Relaxed surfaces of Ir2AlReY4CaH24 (R3m)

Miller indices refer to the conventional cell with roughly a = 4.9 Å, c = 47.9 Å. A slab's termination, or an adsorbate's site, needn't be the most stable one. Unless it was free, the lattice is the bulk crystal's, which may come from another functional.

A (11-20) slab (5 Al, 5 Ca, 120 H, 10 Ir, 5 Re and 20 Y atoms), relaxed in r2SCAN:
165
Lattice="8.5182 0 0 2.8394 15.9384 0 0 0 27.6175" pbc="T T F"
H 7.722 5.34 7.603
H 9.199 7.379 7.604
H 6.273 3.294 7.737
H 2.002 9.193 7.75
H 4.809 13.298 7.726
H 4.917 0.859 7.828
H 3.271 11.089 7.769
H 6.441 15.009 7.855
Ca 1.341 5.131 8.714
Al 4.301 12.034 8.682
H 5.611 5.341 8.85
H 2.684 7.288 8.768
H 8.504 3.294 8.894
Re 7.069 4.346 8.937
Y 7.094 7.139 8.909
Ir 9.827 8.224 8.882
H 8.492 9.226 8.859
H 2.853 0.998 8.981
H 5.658 11.112 9.033
H 2.839 13.017 8.974
H 8.406 14.997 8.96
Ir 4.221 0.007 9.054
Y 4.583 2.863 9.133
Y 10.131 11.098 9.233
Y 4.452 14.918 9.213
H 2.215 3.198 9.971
H 3.551 5.278 9.982
H 9.157 7.184 10.027
H 4.953 7.298 10.106
H 2.022 9.11 10.116
H 6.3 9.189 10.132
H 3.609 11.116 10.09
H 4.927 13.01 10.069
H 4.991 0.949 10.228
H 0.68 0.969 10.181
H 6.479 3.265 10.204
H 7.855 5.296 10.185
H 7.935 11.021 10.168
H 9.19 12.996 10.181
H 10.69 14.993 10.206
H 6.425 14.961 10.268
Re 2.851 4.261 11.241
H 1.4 5.243 11.202
Y 8.548 3.063 11.288
Y 2.791 7.234 11.26
H 7.047 7.323 11.321
Ir 5.642 8.232 11.312
H 4.286 9.177 11.322
Y 5.542 11.22 11.26
Ir 8.521 0.026 11.385
H 7.175 0.986 11.356
H 4.279 3.22 11.364
Ca 5.682 5.172 11.374
H 10.005 11.143 11.414
Al 8.49 12.019 11.42
H 7.074 12.937 11.407
Y 8.549 15.012 11.37
H 4.219 15.016 11.454
H 0.661 1.016 12.547
H 2.177 3.206 12.493
H 3.517 5.253 12.538
H 4.962 7.312 12.531
H 6.31 9.21 12.467
H 4.963 0.981 12.636
H 6.41 3.214 12.6
H 7.833 5.319 12.573
H 9.259 7.26 12.605
H 3.657 11.083 12.568
H 9.215 13.048 12.583
H 4.951 13.078 12.588
H 6.432 14.999 12.636
H 10.673 15.052 12.588
H 2.135 9.146 12.656
H 8.013 11.035 12.69
Ir 4.276 0.016 13.809
H 2.915 0.985 13.809
Y 4.302 3.005 13.809
H 8.517 3.227 13.809
Re 7.11 4.292 13.809
Ca 1.451 5.092 13.809
H 5.664 5.306 13.809
H 2.828 7.247 13.809
Y 7.1 7.295 13.809
Ir 9.964 8.181 13.809
H 8.633 9.166 13.809
H 5.746 11.147 13.809
Y 9.949 11.204 13.809
Al 4.322 12.053 13.809
H 2.88 12.996 13.809
Y 4.288 15.045 13.809
H 8.475 15.005 13.809
H 8.013 11.035 14.927
H 4.963 0.981 14.981
H 6.41 3.214 15.018
H 7.833 5.319 15.045
H 9.259 7.26 15.013
H 2.135 9.146 14.962
H 3.657 11.083 15.049
H 9.215 13.048 15.035
H 4.951 13.078 15.029
H 6.432 14.999 14.982
H 10.673 15.052 15.03
H 0.661 1.016 15.07
H 2.177 3.206 15.124
H 3.517 5.253 15.08
H 4.962 7.312 15.087
H 6.31 9.21 15.15
Ir 8.521 0.026 16.233
Ca 5.682 5.172 16.244
H 10.005 11.143 16.203
Al 8.49 12.019 16.197
H 7.074 12.937 16.211
H 4.219 15.016 16.163
Y 8.549 15.012 16.247
H 7.175 0.986 16.262
Y 8.548 3.063 16.329
H 4.279 3.22 16.253
H 7.047 7.323 16.297
Ir 5.642 8.232 16.306
H 4.286 9.177 16.295
Re 2.851 4.261 16.376
H 1.4 5.243 16.416
Y 2.791 7.234 16.358
Y 5.542 11.22 16.357
H 6.425 14.961 17.349
H 4.991 0.949 17.389
H 0.68 0.969 17.436
H 6.479 3.265 17.413
H 7.855 5.296 17.433
H 7.935 11.021 17.45
H 9.19 12.996 17.436
H 10.69 14.993 17.411
H 4.953 7.298 17.512
H 2.022 9.11 17.502
H 6.3 9.189 17.485
H 3.609 11.116 17.527
H 4.927 13.01 17.548
H 2.215 3.198 17.646
H 3.551 5.278 17.636
H 9.157 7.184 17.59
Y 10.131 11.098 18.384
Y 4.452 14.918 18.404
Y 4.583 2.863 18.484
Ir 4.221 0.007 18.564
H 2.853 0.998 18.637
H 5.658 11.112 18.584
H 2.839 13.017 18.644
H 8.504 3.294 18.724
Re 7.069 4.346 18.68
Y 7.094 7.139 18.709
Ir 9.827 8.224 18.735
H 8.406 14.997 18.657
H 5.611 5.341 18.768
H 2.684 7.288 18.85
H 8.492 9.226 18.759
Ca 1.341 5.131 18.904
Al 4.301 12.034 18.936
H 4.917 0.859 19.789
H 3.271 11.089 19.849
H 6.441 15.009 19.762
H 6.273 3.294 19.881
H 2.002 9.193 19.868
H 4.809 13.298 19.892
H 7.722 5.34 20.014
H 9.199 7.379 20.013

A (10-17) slab (3 Al, 3 Ca, 72 H, 6 Ir, 3 Re and 12 Y atoms), relaxed in r2SCAN with the first 42 atoms held:
99
Lattice="4.918 0 0 -2.459 18.7828 0 0 0 27.4903" pbc="T T F"
Ir 0 16.526 11.532
H 1.212 1.57 11.644
H 3.706 1.57 11.644
Y 0 11.033 11.611
H 2.459 10.926 11.686
H -1.161 8.948 12.121
H 1.161 8.948 12.121
H 0 18.066 12.173
Al 2.459 12.48 12.382
Y 2.459 6.906 12.511
H 0 6.955 12.517
H -1.183 16.085 12.612
H 1.183 16.085 12.612
H 1.218 4.857 12.945
H 3.7 4.857 12.945
H 2.459 14.061 13.044
Ir 0 8.48 13.203
H 2.459 2.713 13.477
H -1.236 12.047 13.484
H 1.236 12.047 13.484
Y 0 2.548 13.555
H 0 10.012 13.827
H 1.177 0.458 14.058
H 3.741 0.458 14.058
Re 2.459 4.366 14.095
H 1.202 8.057 14.284
H 3.716 8.057 14.284
Y 0 17.272 14.413
H 2.459 17.254 14.487
H 2.459 5.994 14.768
Ca 0 5.828 14.856
H -1.211 15.204 14.878
H 1.211 15.204 14.878
Ir -2.459 18.78 15.146
Y 2.459 13.287 15.225
H 1.247 3.823 15.258
H 3.671 3.823 15.258
H 0 13.18 15.3
H -1.298 11.201 15.735
H 1.298 11.201 15.735
H 0 1.536 15.787
Al 0 14.733 15.996
H -1.32 10.526 7.607
H 1.32 10.526 7.607
H 0 8.676 8.18
H 1.293 6.584 8.38
H 3.625 6.584 8.38
Y 2.459 8.875 8.428
Al 0 10.409 8.642
H 2.459 4.576 8.654
Y 0 4.444 8.925
H 1.242 2.413 9.216
H 3.676 2.413 9.216
Ir 2.459 6.053 9.435
H 0 11.846 9.513
H 0 0.341 9.79
H -1.191 9.854 9.854
H 1.191 9.854 9.854
Y 2.459 0.392 10.164
H 2.459 7.521 10.214
Re 0 2.008 10.408
H -1.197 16.978 10.447
H 1.197 16.978 10.447
H 1.262 5.609 10.52
H 3.656 5.609 10.52
H 0 14.975 10.917
H 0 3.619 11.121
H -1.3 13.069 11.221
H 1.3 13.069 11.221
Y 2.459 15.031 11.173
Ca 2.459 3.577 11.306
H 2.459 9.117 16.216
H -1.304 18.312 16.233
H 1.304 18.312 16.233
Y 0 9.281 16.254
H 0 16.412 16.365
H 1.208 7.16 16.551
H 3.71 7.16 16.551
Ir 2.459 10.703 16.803
H -1.342 14.188 16.846
H 1.342 14.188 16.846
H 0 5.01 17.146
Y 2.459 4.843 17.358
H 2.459 12.22 17.416
H 1.271 2.753 17.56
H 3.647 2.753 17.56
Re 0 6.671 17.727
H 2.459 0.611 17.954
Y 0 0.948 17.953
H -1.302 10.385 17.963
H 1.302 10.385 17.963
H 0 8.278 18.478
Ir 2.459 2.172 18.608
Ca 2.459 8.248 18.613
H 1.321 6.201 18.809
H 3.597 6.201 18.809
H 2.459 3.618 19.396
H 1.341 1.721 19.735
H 3.577 1.721 19.735

A (10-17) slab (3 Al, 3 Ca, 72 H, 6 Ir, 3 Re and 12 Y atoms), relaxed in r2SCAN with the first 42 atoms held:
99
Lattice="4.918 0 0 -2.459 18.7828 0 0 0 27.4903" pbc="T T F"
Ir 0 16.526 11.532
H 1.212 1.57 11.644
H 3.706 1.57 11.644
Y 0 11.033 11.611
H 2.459 10.926 11.686
H -1.161 8.948 12.121
H 1.161 8.948 12.121
H 0 18.066 12.173
Al 2.459 12.48 12.382
Y 2.459 6.906 12.511
H 0 6.955 12.517
H -1.183 16.085 12.612
H 1.183 16.085 12.612
H 1.218 4.857 12.945
H 3.7 4.857 12.945
H 2.459 14.061 13.044
Ir 0 8.48 13.203
H 2.459 2.713 13.477
H -1.236 12.047 13.484
H 1.236 12.047 13.484
Y 0 2.548 13.555
H 0 10.012 13.827
H 1.177 0.458 14.058
H 3.741 0.458 14.058
Re 2.459 4.366 14.095
H 1.202 8.057 14.284
H 3.716 8.057 14.284
Y 0 17.272 14.413
H 2.459 17.254 14.487
H 2.459 5.994 14.768
Ca 0 5.828 14.856
H -1.211 15.204 14.878
H 1.211 15.204 14.878
Ir -2.459 18.78 15.146
Y 2.459 13.287 15.225
H 1.247 3.823 15.258
H 3.671 3.823 15.258
H 0 13.18 15.3
H -1.298 11.201 15.735
H 1.298 11.201 15.735
H 0 1.536 15.787
Al 0 14.733 15.996
H -1.32 10.524 7.608
H 1.32 10.524 7.608
H 0 8.678 8.189
H 1.291 6.586 8.379
H 3.627 6.586 8.379
Y 2.459 8.877 8.439
H 2.459 4.576 8.642
Al 0 10.414 8.643
Y 0 4.438 8.923
H 1.242 2.408 9.215
H 3.676 2.408 9.215
Ir 2.459 6.05 9.43
H 0 11.851 9.512
H 0 0.338 9.791
H -1.189 9.862 9.858
H 1.189 9.862 9.858
Y 2.459 0.391 10.167
H 2.459 7.517 10.215
Re 0 2.006 10.407
H -1.198 16.977 10.447
H 1.198 16.977 10.447
H 1.264 5.605 10.516
H 3.654 5.605 10.516
H 0 14.975 10.918
H 0 3.617 11.12
H -1.3 13.069 11.221
H 1.3 13.069 11.221
Y 2.459 15.031 11.175
Ca 2.459 3.577 11.307
H 2.459 9.112 16.207
Y 0 9.279 16.248
H -1.305 18.313 16.234
H 1.305 18.313 16.234
H 0 16.412 16.364
H 1.265 7.138 16.591
H 3.653 7.138 16.591
Ir 2.459 10.697 16.8
H -1.342 14.188 16.845
H 1.342 14.188 16.845
H 0 5.001 17.138
Y 2.459 4.861 17.375
H 2.459 12.211 17.418
H 1.271 2.76 17.564
H 3.647 2.76 17.564
Re 0 6.665 17.713
H 2.459 0.616 17.951
Y 0 0.953 17.955
H -1.304 10.372 17.96
H 1.304 10.372 17.96
H 0 8.289 18.434
Ir 2.459 2.176 18.609
Ca 2.459 8.217 18.598
H 1.261 6.167 18.854
H 3.657 6.167 18.854
H 2.459 3.619 19.401
H 1.341 1.722 19.736
H 3.577 1.722 19.736

A (10-14) slab (3 Al, 3 Ca, 72 H, 6 Ir, 3 Re and 12 Y atoms), relaxed in r2SCAN with the first 46 atoms held:
99
Lattice="4.918 0 0 0 16.9199 0 0 0 27.3478" pbc="T T F"
H 1.212 2.281 11.638
H 3.706 2.281 11.638
H 0 4.506 11.623
H 1.257 6.625 11.591
H 3.661 6.625 11.591
H 2.459 8.633 11.562
Ca 2.459 4.326 11.674
H 1.223 10.694 11.662
H 3.695 10.694 11.662
H 0 12.755 11.662
H 1.276 14.825 11.672
H 3.642 14.825 11.672
H 2.459 16.854 11.667
H 1.218 5.215 13.611
H 3.7 5.215 13.611
Y 2.459 7.309 13.625
H 0 7.356 13.642
Y 0 11.533 13.627
Y 0 2.829 13.714
H 2.459 3.006 13.673
H 1.161 9.387 13.68
H 3.757 9.387 13.68
H 2.459 11.413 13.678
H 1.248 13.481 13.698
H 3.67 13.481 13.698
Y 2.459 15.6 13.685
H 1.177 0.679 13.759
H 3.741 0.679 13.759
H 0 15.567 13.754
Re 2.459 4.489 14.63
Ir 0 8.699 14.637
Al 2.459 12.782 14.689
Ir 0 16.916 14.723
H 1.247 3.711 15.65
H 3.671 3.711 15.65
H 2.459 5.936 15.635
H 1.202 8.055 15.603
H 3.716 8.055 15.603
H 0 10.062 15.574
H 0 1.364 15.679
Ca 0 5.755 15.686
H 1.236 12.124 15.674
H 3.682 12.124 15.674
H 2.459 14.185 15.674
H 1.183 16.255 15.684
H 3.735 16.255 15.684
H 2.459 10.319 7.809
H 1.23 3.751 9.492
H 3.688 3.751 9.492
H 0 1.573 9.555
H 2.459 5.904 9.58
H 1.286 7.943 9.627
H 3.632 7.943 9.627
H 0 10.019 9.621
H 1.177 12.145 9.697
H 3.741 12.145 9.697
H 2.459 14.159 9.686
H 1.267 16.185 9.704
H 3.651 16.185 9.704
Y 0 5.812 9.753
Y 2.459 10.115 9.79
Y 2.459 1.481 9.936
Y 0 14.121 10.006
Re 0 3.043 10.549
Ir 2.459 7.253 10.581
Al 0 11.343 10.671
Ir 2.459 15.508 10.662
H 2.459 0.112 17.543
H 1.214 6.727 17.63
H 3.704 6.727 17.63
H 0 13.016 17.552
Y 0 0.206 17.729
H 1.244 2.2 17.689
H 3.674 2.2 17.689
H 0 4.508 17.748
H 2.459 8.733 17.687
Y 0 8.821 17.75
H 1.281 10.853 17.7
H 3.637 10.853 17.7
Y 2.459 12.919 17.84
Y 2.459 4.226 17.914
H 1.168 15.085 18.115
H 3.75 15.085 18.115
Ir 2.459 1.438 18.565
Ir 2.459 10.127 18.635
Re 0 6.002 18.674
Al 0 14.076 18.839
H 1.34 0.724 19.557
H 3.578 0.724 19.557
H 1.311 5.286 19.62
H 3.607 5.286 19.62
H 2.459 11.422 19.641
H 1.264 13.345 19.618
H 3.654 13.345 19.618
H 2.459 2.671 19.673
H 1.309 9.522 19.67
H 3.609 9.522 19.67
H 0 7.402 19.763
Ca 2.459 7.302 19.873
